Relaxed surfaces of MgNi2O4 (Pmma)

Miller indices refer to the conventional cell with roughly a = 8.2 Å, b = 2.9 Å, c = 5.9 Å. A slab's termination, or an adsorbate's site, needn't be the most stable one. Unless it was free, the lattice is the bulk crystal's, which may come from another functional.

A (012) slab (16 Mg, 32 Ni and 64 O atoms, net moment 7 μB), relaxed in r2SCAN+U:
112
Lattice="8.2285 0 0 0 16.4621 0 0 0 20.8469" pbc="T T F"
O 1.992 8.943 7.014
O 2.099 0.723 7.087
O 6.322 4.955 7.095
O 6.148 13.145 7.068
Mg 4.066 1.123 7.346
O 3.877 7.174 7.332
Mg 0.065 9.261 7.336
Mg 3.949 9.29 7.314
O 4.305 11.394 7.329
Mg 0.136 1.105 7.372
O 4.376 3.193 7.372
Ni 6.233 3.151 7.413
O 8.097 3.225 7.39
Ni 4.337 5.237 7.404
Ni 8.176 5.159 7.404
O 0.121 7.091 7.364
Ni 2.007 7.156 7.378
Ni 6.15 11.354 7.412
Ni 4.195 13.401 7.356
Ni 8.078 13.47 7.389
O 0.23 15.438 7.371
Ni 2.082 15.432 7.443
O 3.934 15.4 7.352
O 6.22 1.246 7.498
O 1.897 5.244 7.546
O 6.154 9.453 7.49
O 8.032 11.375 7.53
O 2.095 13.541 7.492
O 2.062 15.263 9.248
O 4.313 1.086 9.382
Ni 6.186 1.08 9.393
O 8.059 1.08 9.404
O 6.179 2.923 9.41
Ni 4.142 3.147 9.4
Ni 8.205 3.132 9.442
O 0.148 5.173 9.447
Ni 2.016 5.163 9.421
O 3.9 5.181 9.39
O 2.019 7.009 9.359
Mg 8.217 7.23 9.405
Mg 4.06 7.263 9.36
O 4.295 9.309 9.359
Ni 6.159 9.301 9.381
O 8.032 9.353 9.38
O 6.174 11.14 9.415
Ni 4.137 11.357 9.377
Ni 8.192 11.355 9.405
O 0.188 13.348 9.386
Ni 2.066 13.382 9.382
O 3.925 13.409 9.388
Mg 4.163 15.481 9.371
Mg 8.21 15.499 9.388
O 2.059 11.534 9.528
O 6.185 15.645 9.548
O 2.043 3.282 9.611
O 6.16 7.403 9.571
O 6.173 0.928 11.286
O 2.032 5.049 11.311
O 6.158 9.156 11.271
O 0.176 11.38 11.34
O 2.057 13.29 11.262
Ni 4.127 1.12 11.444
Mg 4.054 5.238 11.445
O 4.273 7.293 11.419
Ni 6.133 7.313 11.442
Ni 0.03 9.305 11.443
Ni 4.08 9.336 11.401
O 2.058 9.548 11.424
Ni 2.061 11.387 11.42
O 3.918 11.395 11.449
Mg 4.115 13.445 11.44
O 6.175 13.663 11.45
O 4.3 15.511 11.431
Ni 6.176 15.518 11.427
O 8.053 15.505 11.437
Ni 8.216 1.117 11.467
O 0.173 3.169 11.504
Ni 2.043 3.188 11.49
O 3.914 3.187 11.473
Mg 8.212 5.21 11.485
O 8.008 7.277 11.47
Mg 0.007 13.454 11.452
O 2.053 1.317 11.579
O 6.128 5.431 11.621
O 6.016 7.208 13.343
O 2.059 11.229 13.311
O 6.174 15.377 13.314
Ni 2.044 1.123 13.413
O 2.044 3.028 13.403
Ni 6.114 5.324 13.429
Ni 2.1 9.325 13.431
Ni 6.178 13.447 13.442
O 0.195 1.114 13.509
O 3.897 1.111 13.487
Mg 4.171 3.145 13.509
Mg 8.086 3.166 13.529
O 7.963 5.308 13.516
O 4.251 5.396 13.495
Ni 0.204 7.256 13.452
Ni 4.052 7.323 13.455
O 3.965 9.245 13.454
O 0.248 9.279 13.483
Mg 4.242 11.333 13.478
Mg 8.117 11.304 13.491
O 4.38 13.476 13.52
O 7.983 13.452 13.503
Ni 0.059 15.536 13.468
Ni 4.055 15.539 13.451
O 2.05 15.818 13.685
O 6.106 3.578 13.805
O 2.196 7.522 13.769
O 6.177 11.656 13.783

A (012) slab with H added as an adsorbate (1 H, 16 Mg, 32 Ni and 64 O atoms, net moment 3 μB), relaxed in r2SCAN+U with the first 28 atoms held:
113
Lattice="8.2285 0 0 0 16.4621 0 0 0 20.8469" pbc="T T F"
O 1.998 0.66 5.806
O 2.067 8.978 5.837
O 6.313 13.18 5.802
O 6.161 4.868 5.892
Mg 0.061 1.095 6.082
Mg 3.971 1.071 6.08
O 4.302 3.116 6.09
O 8.011 3.121 6.098
Ni 4.181 5.177 6.109
Ni 8.169 5.17 6.112
O 0.219 7.2 6.083
O 3.918 7.221 6.104
Mg 0.104 9.31 6.092
Mg 4.03 9.342 6.085
O 4.355 11.408 6.084
Ni 6.21 11.368 6.132
O 8.08 11.452 6.119
Ni 4.325 13.436 6.14
Ni 8.171 13.371 6.126
O 0.147 15.306 6.096
O 3.857 15.391 6.093
O 6.151 1.195 6.209
Ni 6.154 3.105 6.179
O 2.068 5.325 6.239
Ni 2.068 7.22 6.184
O 6.174 9.473 6.248
Ni 2.009 15.376 6.172
O 1.916 13.491 6.252
O 6.167 2.898 8.035
O 2.066 7.053 7.984
O 2.023 15.265 7.977
Ni 6.156 1.041 8.112
O 8.028 1.047 8.116
O 4.284 1.061 8.12
Ni 0.004 3.124 8.145
Ni 4.107 3.119 8.136
O 0.198 5.18 8.129
Ni 2.066 5.174 8.135
O 3.937 5.181 8.136
Mg 4.167 7.228 8.107
Mg 8.189 7.24 8.094
O 8.035 9.317 8.113
O 6.179 11.175 8.139
Ni 4.149 11.379 8.117
Ni 2.032 13.382 8.146
O 3.911 13.417 8.129
Mg 4.099 15.489 8.126
Mg 8.176 15.465 8.133
O 4.297 9.321 8.237
Ni 6.179 9.328 8.152
Ni 8.198 11.362 8.167
O 0.169 13.409 8.172
O 2.059 3.315 8.314
O 6.173 7.443 8.297
O 2.053 11.539 8.307
O 6.146 15.623 8.298
O 6.165 0.915 10
O 2.077 5.086 10.006
O 6.184 9.208 10.034
O 2.071 13.286 10.02
O 2.05 9.545 10.148
Ni 0.02 1.113 10.197
Ni 4.084 1.114 10.199
O 0.19 3.182 10.212
Ni 2.064 3.202 10.206
O 3.938 3.161 10.201
Mg 4.18 5.19 10.186
Mg 8.22 5.234 10.193
O 6.188 5.489 10.198
Ni 6.203 7.331 10.177
O 8.063 7.306 10.151
O 4.309 7.37 10.188
Ni 0.016 9.339 10.16
Ni 4.086 9.324 10.163
O 3.924 11.309 10.19
O 0.192 11.394 10.212
Ni 2.052 11.379 10.191
Mg 0.035 13.444 10.233
Mg 4.093 13.437 10.191
O 4.284 15.501 10.175
Ni 6.159 15.518 10.172
O 8.036 15.506 10.185
O 2.054 1.341 10.253
O 6.168 13.635 10.322
O 3.889 9.277 12.045
O 2.057 3.113 12.1
O 6.322 7.243 12.054
Ni 2.009 9.309 12.142
O 2.036 11.213 12.088
Ni 6.156 13.459 12.139
O 6.157 15.362 12.062
Ni 2.056 1.215 12.228
Mg 8.101 3.142 12.248
Mg 4.305 3.171 12.247
O 4.325 5.294 12.223
Ni 6.204 5.328 12.224
O 8.085 5.404 12.247
Ni 3.872 7.189 12.157
Ni 0.045 7.307 12.192
O 0.162 9.255 12.221
Mg 4.185 11.379 12.223
Mg 8.111 11.359 12.235
O 4.308 13.473 12.21
O 8.001 13.485 12.246
Ni 4.097 15.518 12.201
Ni 8.209 15.522 12.217
O 0.171 1.067 12.26
O 3.947 1.076 12.259
O 1.933 7.516 12.477
O 6.15 11.711 12.527
O 6.219 3.537 12.586
O 2.048 15.613 12.643
H 2.05 15.429 13.591

A (012) slab with H added as an adsorbate (1 H, 16 Mg, 32 Ni and 64 O atoms, net moment 3 μB), relaxed in r2SCAN+U with the first 28 atoms held:
113
Lattice="8.2285 0 0 0 16.4621 0 0 0 20.8469" pbc="T T F"
O 1.998 0.66 5.806
O 2.067 8.978 5.837
O 6.313 13.18 5.802
O 6.161 4.868 5.892
Mg 0.061 1.095 6.082
Mg 3.971 1.071 6.08
O 4.302 3.116 6.09
O 8.011 3.121 6.098
Ni 4.181 5.177 6.109
Ni 8.169 5.17 6.112
O 0.219 7.2 6.083
O 3.918 7.221 6.104
Mg 0.104 9.31 6.092
Mg 4.03 9.342 6.085
O 4.355 11.408 6.084
Ni 6.21 11.368 6.132
O 8.08 11.452 6.119
Ni 4.325 13.436 6.14
Ni 8.171 13.371 6.126
O 0.147 15.306 6.096
O 3.857 15.391 6.093
O 6.151 1.195 6.209
Ni 6.154 3.105 6.179
O 2.068 5.325 6.239
Ni 2.068 7.22 6.184
O 6.174 9.473 6.248
Ni 2.009 15.376 6.172
O 1.916 13.491 6.252
O 6.166 2.909 8.026
O 2.066 7.049 7.986
O 2.022 15.264 7.977
Ni 6.156 1.042 8.109
O 8.028 1.049 8.113
O 4.283 1.061 8.116
Ni 0.001 3.125 8.141
Ni 4.108 3.12 8.131
O 0.199 5.181 8.13
Ni 2.066 5.172 8.136
O 3.935 5.182 8.137
Mg 4.169 7.225 8.104
Mg 8.188 7.239 8.091
O 8.035 9.317 8.115
O 6.178 11.17 8.142
Ni 4.153 11.384 8.118
Ni 2.032 13.384 8.149
O 3.908 13.415 8.13
Mg 4.109 15.484 8.128
Mg 8.166 15.46 8.137
O 4.295 9.321 8.238
Ni 6.179 9.327 8.151
Ni 8.193 11.367 8.168
O 0.172 13.407 8.175
O 2.058 3.31 8.317
O 6.173 7.441 8.298
O 2.053 11.538 8.313
O 6.146 15.637 8.284
O 6.163 0.939 9.99
O 2.077 5.069 10.014
O 6.183 9.208 10.038
O 2.071 13.281 10.026
O 2.045 9.541 10.144
Ni 4.117 1.119 10.19
Ni 8.215 1.121 10.192
O 0.191 3.185 10.206
Ni 2.063 3.197 10.209
O 3.935 3.161 10.195
Mg 4.188 5.182 10.182
Mg 8.211 5.227 10.187
O 6.189 5.487 10.194
Ni 6.203 7.328 10.177
O 8.063 7.302 10.15
O 4.309 7.364 10.185
Ni 0.014 9.335 10.158
Ni 4.084 9.316 10.16
O 3.927 11.311 10.197
O 0.185 11.399 10.22
Ni 2.051 11.379 10.189
Mg 0.012 13.463 10.246
Mg 4.11 13.457 10.204
O 4.282 15.509 10.18
Ni 6.158 15.529 10.181
O 8.035 15.514 10.191
O 2.051 1.33 10.29
O 6.166 13.66 10.256
O 3.882 9.263 12.043
Ni 2.055 1.134 12.136
O 2.06 3.035 12.101
O 6.319 7.235 12.056
Ni 2.006 9.285 12.135
O 2.034 11.192 12.096
O 6.152 15.484 12.051
O 0.205 1.118 12.223
O 3.906 1.121 12.22
O 4.327 5.279 12.221
Ni 6.205 5.316 12.221
O 8.089 5.398 12.242
Ni 3.872 7.173 12.154
Ni 0.039 7.296 12.19
O 0.162 9.243 12.222
Mg 4.108 11.373 12.22
Mg 8.184 11.36 12.233
Ni 6.154 13.503 12.202
Ni 0.05 15.55 12.226
Ni 4.049 15.544 12.206
Mg 4.285 3.168 12.254
Mg 8.127 3.151 12.257
O 4.29 13.441 12.269
O 8.013 13.451 12.309
O 2.05 15.834 12.446
O 1.924 7.496 12.474
O 6.222 3.531 12.576
O 6.142 11.447 12.785
H 6.149 11.363 13.746

A (012) slab with H added as an adsorbate (1 H, 16 Mg, 32 Ni and 64 O atoms, net moment 0.3 μB), relaxed in r2SCAN+U with the first 28 atoms held:
113
Lattice="8.2285 0 0 0 16.4621 0 0 0 20.8469" pbc="T T F"
O 1.998 0.66 5.806
O 2.067 8.978 5.837
O 6.313 13.18 5.802
O 6.161 4.868 5.892
Mg 0.061 1.095 6.082
Mg 3.971 1.071 6.08
O 4.302 3.116 6.09
O 8.011 3.121 6.098
Ni 4.181 5.177 6.109
Ni 8.169 5.17 6.112
O 0.219 7.2 6.083
O 3.918 7.221 6.104
Mg 0.104 9.31 6.092
Mg 4.03 9.342 6.085
O 4.355 11.408 6.084
Ni 6.21 11.368 6.132
O 8.08 11.452 6.119
Ni 4.325 13.436 6.14
Ni 8.171 13.371 6.126
O 0.147 15.306 6.096
O 3.857 15.391 6.093
O 6.151 1.195 6.209
Ni 6.154 3.105 6.179
O 2.068 5.325 6.239
Ni 2.068 7.22 6.184
O 6.174 9.473 6.248
Ni 2.009 15.376 6.172
O 1.916 13.491 6.252
O 6.163 2.901 8.032
O 2.062 7.046 7.987
O 2.02 15.266 7.977
Ni 6.153 1.04 8.108
O 8.024 1.045 8.11
O 4.281 1.062 8.116
Ni 4.105 3.126 8.133
Ni 8.225 3.124 8.138
O 0.189 5.181 8.132
Ni 2.058 5.172 8.134
O 3.927 5.183 8.138
Mg 4.163 7.241 8.104
Mg 8.194 7.247 8.107
Ni 6.182 9.32 8.146
O 8.044 9.312 8.127
O 6.184 11.166 8.142
Ni 4.154 11.38 8.12
Ni 2.031 13.383 8.147
O 3.91 13.419 8.127
Mg 4.1 15.486 8.126
Mg 8.17 15.46 8.133
O 4.304 9.325 8.19
Ni 8.2 11.356 8.176
O 0.167 13.406 8.173
O 2.052 3.308 8.311
O 6.177 7.427 8.287
O 2.054 11.538 8.318
O 6.143 15.626 8.296
O 6.158 0.926 9.995
O 2.054 5.063 10.012
O 6.184 9.179 10.031
O 2.068 13.292 10.017
Ni 4.111 1.121 10.188
Ni 8.212 1.119 10.188
O 0.179 3.167 10.19
Ni 2.05 3.191 10.201
O 3.921 3.166 10.192
Mg 4.128 5.213 10.201
Mg 8.205 5.219 10.206
O 6.162 5.453 10.219
O 4.293 7.335 10.164
Ni 6.176 7.306 10.162
O 8.049 7.293 10.169
Ni 0.021 9.34 10.2
Ni 4.101 9.343 10.169
O 2.06 9.545 10.205
O 0.199 11.397 10.222
Ni 2.062 11.39 10.201
O 3.932 11.359 10.186
Mg 0.034 13.453 10.239
Mg 4.091 13.452 10.199
O 4.284 15.514 10.173
Ni 6.157 15.527 10.181
O 8.03 15.517 10.181
O 2.046 1.322 10.286
O 6.17 13.653 10.338
O 6.171 7.186 12.047
Ni 2.043 1.129 12.128
O 2.049 3.027 12.096
O 3.93 9.341 12.133
O 2.07 11.258 12.099
Ni 6.165 13.498 12.149
O 6.156 15.39 12.068
O 0.196 1.118 12.218
O 3.893 1.111 12.215
Mg 4.224 3.167 12.249
O 4.302 5.279 12.232
Ni 6.17 5.252 12.184
O 8.032 5.278 12.241
Ni 4.149 7.275 12.189
Ni 8.209 7.296 12.193
Ni 2.064 9.38 12.2
Mg 4.222 11.416 12.225
O 4.313 13.501 12.216
O 8.015 13.514 12.249
Ni 0.06 15.539 12.216
Ni 4.026 15.531 12.201
Mg 8.108 3.177 12.252
O 0.226 9.342 12.282
Mg 8.127 11.393 12.255
O 2.04 15.828 12.424
O 6.17 11.75 12.535
O 6.165 3.474 12.556
O 2.086 7.479 12.585
H 2.062 7.31 13.536

A (012) slab with H added as an adsorbate (1 H, 16 Mg, 32 Ni and 64 O atoms, net moment 1 μB), relaxed in r2SCAN+U with the first 28 atoms held:
113
Lattice="8.2285 0 0 0 16.4621 0 0 0 20.8469" pbc="T T F"
O 1.998 0.66 5.806
O 2.067 8.978 5.837
O 6.313 13.18 5.802
O 6.161 4.868 5.892
Mg 0.061 1.095 6.082
Mg 3.971 1.071 6.08
O 4.302 3.116 6.09
O 8.011 3.121 6.098
Ni 4.181 5.177 6.109
Ni 8.169 5.17 6.112
O 0.219 7.2 6.083
O 3.918 7.221 6.104
Mg 0.104 9.31 6.092
Mg 4.03 9.342 6.085
O 4.355 11.408 6.084
Ni 6.21 11.368 6.132
O 8.08 11.452 6.119
Ni 4.325 13.436 6.14
Ni 8.171 13.371 6.126
O 0.147 15.306 6.096
O 3.857 15.391 6.093
O 6.151 1.195 6.209
Ni 6.154 3.105 6.179
O 2.068 5.325 6.239
Ni 2.068 7.22 6.184
O 6.174 9.473 6.248
Ni 2.009 15.376 6.172
O 1.916 13.491 6.252
O 6.164 2.899 8.034
O 2.063 7.048 7.988
O 2.023 15.267 7.981
Ni 6.155 1.038 8.109
O 8.025 1.044 8.108
O 4.284 1.06 8.116
Ni 4.109 3.122 8.124
Ni 8.225 3.122 8.129
O 0.193 5.181 8.128
Ni 2.06 5.174 8.133
O 3.929 5.181 8.132
Mg 4.166 7.231 8.106
Mg 8.195 7.247 8.109
O 8.039 9.309 8.131
O 6.184 11.159 8.144
Ni 4.155 11.38 8.116
Ni 2.035 13.383 8.144
O 3.915 13.419 8.126
Mg 4.101 15.484 8.124
Mg 8.173 15.457 8.132
O 4.299 9.314 8.225
Ni 6.183 9.313 8.153
Ni 8.204 11.355 8.172
O 0.171 13.404 8.172
O 2.055 3.31 8.301
O 6.178 7.421 8.299
O 2.061 11.541 8.297
O 6.146 15.626 8.298
O 6.162 0.925 9.999
O 2.061 5.065 10.011
O 6.174 9.165 10.041
O 2.076 13.289 10.013
O 2.079 9.549 10.147
Ni 0.004 1.103 10.179
Ni 4.099 1.105 10.179
O 2.051 1.326 10.236
O 0.18 3.167 10.18
Ni 2.055 3.185 10.182
O 3.929 3.162 10.179
Mg 4.146 5.213 10.184
Mg 8.204 5.228 10.191
O 6.168 5.426 10.223
O 4.295 7.334 10.172
Ni 6.18 7.289 10.182
O 8.046 7.281 10.174
Ni 0.031 9.328 10.199
Ni 4.097 9.328 10.152
O 3.943 11.331 10.174
O 0.208 11.388 10.209
Ni 2.071 11.383 10.184
Mg 0.044 13.445 10.236
Mg 4.096 13.447 10.193
O 4.288 15.509 10.176
Ni 6.162 15.523 10.182
O 8.036 15.512 10.182
O 6.175 13.651 10.33
O 3.955 9.321 12.021
O 2.054 3.034 12.084
O 6.193 7.172 12.061
O 2.077 11.241 12.074
Ni 6.17 13.487 12.143
O 6.161 15.383 12.069
O 0.192 1.114 12.223
Ni 2.049 1.117 12.153
O 3.909 1.112 12.219
Mg 4.118 3.162 12.202
Mg 8.223 3.162 12.196
O 4.325 5.239 12.243
Ni 6.18 5.296 12.223
Ni 3.986 7.231 12.188
Ni 0.107 7.282 12.214
O 0.223 9.323 12.246
Ni 2.066 9.331 12.154
Mg 4.21 11.408 12.212
Mg 8.148 11.374 12.245
O 4.316 13.492 12.207
O 8.021 13.502 12.244
Ni 0.075 15.523 12.21
Ni 4.031 15.521 12.2
O 8.026 5.238 12.255
O 2.051 15.8 12.449
O 2.073 7.547 12.498
O 6.174 11.739 12.517
O 6.174 3.387 12.722
H 6.199 3.369 13.686

A (012) slab with H added as an adsorbate (1 H, 16 Mg, 32 Ni and 64 O atoms, net moment 1 μB), relaxed in r2SCAN+U with the first 28 atoms held:
113
Lattice="8.2285 0 0 0 16.4621 0 0 0 20.8469" pbc="T T F"
O 1.998 0.66 5.806
O 2.067 8.978 5.837
O 6.313 13.18 5.802
O 6.161 4.868 5.892
Mg 0.061 1.095 6.082
Mg 3.971 1.071 6.08
O 4.302 3.116 6.09
O 8.011 3.121 6.098
Ni 4.181 5.177 6.109
Ni 8.169 5.17 6.112
O 0.219 7.2 6.083
O 3.918 7.221 6.104
Mg 0.104 9.31 6.092
Mg 4.03 9.342 6.085
O 4.355 11.408 6.084
Ni 6.21 11.368 6.132
O 8.08 11.452 6.119
Ni 4.325 13.436 6.14
Ni 8.171 13.371 6.126
O 0.147 15.306 6.096
O 3.857 15.391 6.093
O 6.151 1.195 6.209
Ni 6.154 3.105 6.179
O 2.068 5.325 6.239
Ni 2.068 7.22 6.184
O 6.174 9.473 6.248
Ni 2.009 15.376 6.172
O 1.916 13.491 6.252
O 6.165 2.926 8.009
O 2.067 7.048 7.986
O 2.022 15.26 7.979
Ni 6.155 1.043 8.111
O 4.277 1.065 8.122
O 8.034 1.052 8.117
Ni 4.11 3.118 8.13
Ni 8.226 3.123 8.14
O 0.2 5.18 8.135
Ni 2.066 5.171 8.139
O 3.934 5.183 8.141
Mg 4.169 7.219 8.101
Mg 8.185 7.232 8.087
O 8.034 9.315 8.114
O 6.178 11.171 8.144
Ni 4.152 11.382 8.113
Ni 2.032 13.387 8.149
O 3.914 13.414 8.136
Mg 4.133 15.489 8.126
Mg 8.142 15.466 8.135
O 4.296 9.318 8.24
Ni 6.179 9.327 8.153
Ni 8.195 11.365 8.16
O 0.167 13.406 8.179
O 6.144 15.655 8.217
O 2.058 3.307 8.325
O 6.172 7.442 8.303
O 2.054 11.536 8.309
O 6.165 1.005 9.97
O 2.078 5.064 10.019
O 6.186 9.208 10.039
O 2.07 13.276 10.03
O 2.043 9.539 10.148
Ni 4.137 1.115 10.189
Ni 8.197 1.118 10.187
O 0.193 3.183 10.215
Ni 2.064 3.192 10.214
O 3.934 3.155 10.203
Mg 4.192 5.174 10.179
Mg 8.21 5.223 10.186
O 6.19 5.489 10.199
Ni 6.204 7.328 10.181
O 8.063 7.303 10.152
O 4.309 7.365 10.192
Ni 0.015 9.332 10.152
Ni 4.085 9.315 10.16
O 3.923 11.308 10.185
O 0.193 11.396 10.207
Ni 2.052 11.377 10.177
Mg 4.107 13.453 10.212
O 4.298 15.491 10.202
Ni 6.161 15.509 10.209
O 8.024 15.493 10.21
O 2.05 1.318 10.31
Mg 0.02 13.457 10.252
O 6.166 13.484 10.45
O 3.883 9.278 12.048
Ni 2.056 1.121 12.129
O 2.062 3.017 12.109
O 6.325 7.239 12.058
Ni 2.006 9.299 12.138
O 2.035 11.213 12.085
O 0.206 1.1 12.223
O 3.906 1.103 12.224
O 4.325 5.277 12.223
Ni 6.205 5.316 12.227
O 8.091 5.404 12.247
Ni 3.857 7.168 12.155
Ni 0.038 7.303 12.191
O 0.159 9.261 12.226
Mg 4.096 11.366 12.191
Mg 8.197 11.353 12.201
Ni 6.155 13.498 12.247
Ni 0.072 15.526 12.233
Ni 4.023 15.52 12.218
Mg 8.125 3.141 12.257
Mg 4.286 3.165 12.255
O 4.315 13.434 12.277
O 7.99 13.445 12.317
O 6.152 15.28 12.255
O 2.051 15.818 12.433
O 1.922 7.514 12.482
O 6.223 3.53 12.592
O 6.143 11.55 12.71
H 6.155 11.519 13.675

A (012) slab with H added as an adsorbate (1 H, 16 Mg, 32 Ni and 64 O atoms, net moment 1 μB), relaxed in r2SCAN+U with the first 28 atoms held:
113
Lattice="8.2285 0 0 0 16.4621 0 0 0 20.8469" pbc="T T F"
O 1.998 0.66 5.806
O 2.067 8.978 5.837
O 6.313 13.18 5.802
O 6.161 4.868 5.892
Mg 0.061 1.095 6.082
Mg 3.971 1.071 6.08
O 4.302 3.116 6.09
O 8.011 3.121 6.098
Ni 4.181 5.177 6.109
Ni 8.169 5.17 6.112
O 0.219 7.2 6.083
O 3.918 7.221 6.104
Mg 0.104 9.31 6.092
Mg 4.03 9.342 6.085
O 4.355 11.408 6.084
Ni 6.21 11.368 6.132
O 8.08 11.452 6.119
Ni 4.325 13.436 6.14
Ni 8.171 13.371 6.126
O 0.147 15.306 6.096
O 3.857 15.391 6.093
O 6.151 1.195 6.209
Ni 6.154 3.105 6.179
O 2.068 5.325 6.239
Ni 2.068 7.22 6.184
O 6.174 9.473 6.248
Ni 2.009 15.376 6.172
O 1.916 13.491 6.252
O 6.166 2.897 8.034
O 2.066 7.051 7.986
O 2.022 15.264 7.979
Ni 6.156 1.04 8.109
O 8.026 1.045 8.111
O 4.285 1.058 8.115
Ni 0.005 3.122 8.143
Ni 4.106 3.119 8.134
O 0.198 5.178 8.129
Ni 2.066 5.17 8.139
O 3.936 5.181 8.137
Mg 4.166 7.227 8.107
Mg 8.191 7.239 8.094
O 8.035 9.317 8.115
O 6.178 11.175 8.139
Ni 4.149 11.379 8.117
Ni 2.032 13.383 8.146
O 3.911 13.417 8.129
Mg 4.095 15.49 8.124
Mg 8.178 15.466 8.131
O 4.296 9.321 8.238
Ni 6.179 9.328 8.152
Ni 8.197 11.362 8.167
O 0.168 13.409 8.173
O 2.059 3.312 8.313
O 6.173 7.443 8.295
O 2.053 11.54 8.308
O 6.146 15.621 8.295
O 6.163 0.914 9.999
O 2.076 5.071 10.013
O 6.185 9.208 10.034
O 2.07 13.289 10.021
O 2.046 9.547 10.149
Ni 0.022 1.118 10.193
Ni 4.079 1.115 10.19
O 2.053 1.316 10.222
O 0.19 3.176 10.207
Ni 2.064 3.174 10.206
O 3.937 3.154 10.197
Mg 4.179 5.182 10.185
Mg 8.218 5.226 10.188
O 6.188 5.488 10.194
Ni 6.203 7.329 10.176
O 8.063 7.304 10.15
O 4.309 7.37 10.188
Ni 0.015 9.339 10.161
Ni 4.086 9.324 10.163
O 3.923 11.313 10.191
O 0.19 11.397 10.213
Ni 2.051 11.381 10.192
Mg 0.034 13.448 10.234
Mg 4.092 13.44 10.192
O 4.285 15.504 10.172
Ni 6.159 15.52 10.166
O 8.034 15.51 10.18
O 6.167 13.636 10.328
O 3.887 9.278 12.045
O 2.061 3.032 12.099
O 6.318 7.238 12.054
Ni 2.007 9.311 12.144
O 2.035 11.217 12.091
Ni 6.156 13.475 12.143
O 6.156 15.379 12.061
Ni 2.055 1.16 12.225
Mg 4.285 3.171 12.248
Mg 8.121 3.155 12.249
O 4.326 5.284 12.223
Ni 6.205 5.321 12.219
O 8.089 5.399 12.242
Ni 3.869 7.183 12.156
Ni 0.041 7.307 12.191
O 0.159 9.256 12.221
Mg 4.184 11.385 12.223
Mg 8.109 11.365 12.234
O 4.307 13.492 12.213
Ni 4.116 15.546 12.192
Ni 8.197 15.553 12.204
O 0.197 1.107 12.259
O 3.91 1.104 12.259
O 8.001 13.507 12.251
O 1.926 7.517 12.478
O 6.149 11.726 12.525
O 6.219 3.533 12.576
O 2.048 15.706 12.606
H 2.049 15.568 13.562

A (012) slab with H added as an adsorbate (1 H, 16 Mg, 32 Ni and 64 O atoms, net moment 1 μB), relaxed in r2SCAN+U with the first 28 atoms held:
113
Lattice="8.2285 0 0 0 16.4621 0 0 0 20.8469" pbc="T T F"
O 1.998 0.66 5.806
O 2.067 8.978 5.837
O 6.313 13.18 5.802
O 6.161 4.868 5.892
Mg 0.061 1.095 6.082
Mg 3.971 1.071 6.08
O 4.302 3.116 6.09
O 8.011 3.121 6.098
Ni 4.181 5.177 6.109
Ni 8.169 5.17 6.112
O 0.219 7.2 6.083
O 3.918 7.221 6.104
Mg 0.104 9.31 6.092
Mg 4.03 9.342 6.085
O 4.355 11.408 6.084
Ni 6.21 11.368 6.132
O 8.08 11.452 6.119
Ni 4.325 13.436 6.14
Ni 8.171 13.371 6.126
O 0.147 15.306 6.096
O 3.857 15.391 6.093
O 6.151 1.195 6.209
Ni 6.154 3.105 6.179
O 2.068 5.325 6.239
Ni 2.068 7.22 6.184
O 6.174 9.473 6.248
Ni 2.009 15.376 6.172
O 1.916 13.491 6.252
O 6.165 2.909 8.026
O 2.066 7.048 7.987
O 2.022 15.265 7.977
Ni 6.155 1.041 8.114
O 8.028 1.049 8.115
O 4.282 1.062 8.119
Ni 0 3.124 8.142
Ni 4.108 3.12 8.132
O 0.199 5.181 8.131
Ni 2.066 5.172 8.137
O 3.935 5.183 8.139
Mg 4.169 7.226 8.105
Mg 8.188 7.24 8.092
O 8.035 9.316 8.113
O 6.179 11.169 8.141
Ni 4.154 11.386 8.115
Ni 2.032 13.384 8.146
O 3.906 13.414 8.124
Mg 4.108 15.483 8.129
Mg 8.166 15.459 8.138
O 4.296 9.321 8.239
Ni 6.179 9.328 8.151
Ni 8.193 11.367 8.163
O 0.174 13.406 8.167
O 2.058 3.309 8.319
O 6.173 7.441 8.3
O 2.053 11.538 8.308
O 6.146 15.637 8.294
O 6.164 0.932 9.999
O 2.076 5.068 10.015
O 6.187 9.212 10.037
O 2.072 13.281 10.021
O 2.042 9.544 10.147
Ni 4.122 1.115 10.193
Ni 8.211 1.117 10.192
O 0.19 3.185 10.209
Ni 2.063 3.196 10.211
O 3.935 3.16 10.199
Mg 4.187 5.183 10.184
Mg 8.21 5.23 10.189
O 6.188 5.492 10.198
Ni 6.203 7.333 10.179
O 8.064 7.307 10.153
O 4.308 7.374 10.189
Ni 0.016 9.339 10.157
Ni 4.084 9.323 10.161
O 3.926 11.307 10.188
O 0.187 11.399 10.21
Ni 2.051 11.384 10.179
Mg 4.138 13.455 10.191
Mg 8.207 13.458 10.23
O 6.165 13.643 10.233
O 4.281 15.508 10.179
Ni 6.158 15.502 10.184
O 8.034 15.512 10.189
O 2.051 1.327 10.297
O 3.884 9.285 12.049
Ni 2.055 1.133 12.135
O 2.06 3.033 12.104
O 6.318 7.243 12.059
Ni 2.005 9.305 12.14
O 2.033 11.216 12.09
O 6.151 15.39 12.064
O 0.207 1.113 12.224
O 3.906 1.117 12.222
O 4.324 5.289 12.224
Ni 6.204 5.324 12.223
O 8.088 5.407 12.246
Ni 3.868 7.186 12.157
Ni 0.038 7.311 12.193
O 0.158 9.268 12.228
Mg 4.088 11.407 12.204
Mg 8.203 11.393 12.215
O 4.303 13.456 12.244
Ni 6.155 13.509 12.232
Ni 0.072 15.531 12.215
Ni 4.022 15.529 12.198
Mg 4.284 3.171 12.256
Mg 8.125 3.15 12.256
O 8.004 13.472 12.284
O 2.05 15.83 12.433
O 1.924 7.516 12.48
O 6.221 3.537 12.579
O 6.146 11.591 12.757
H 6.153 11.583 13.722
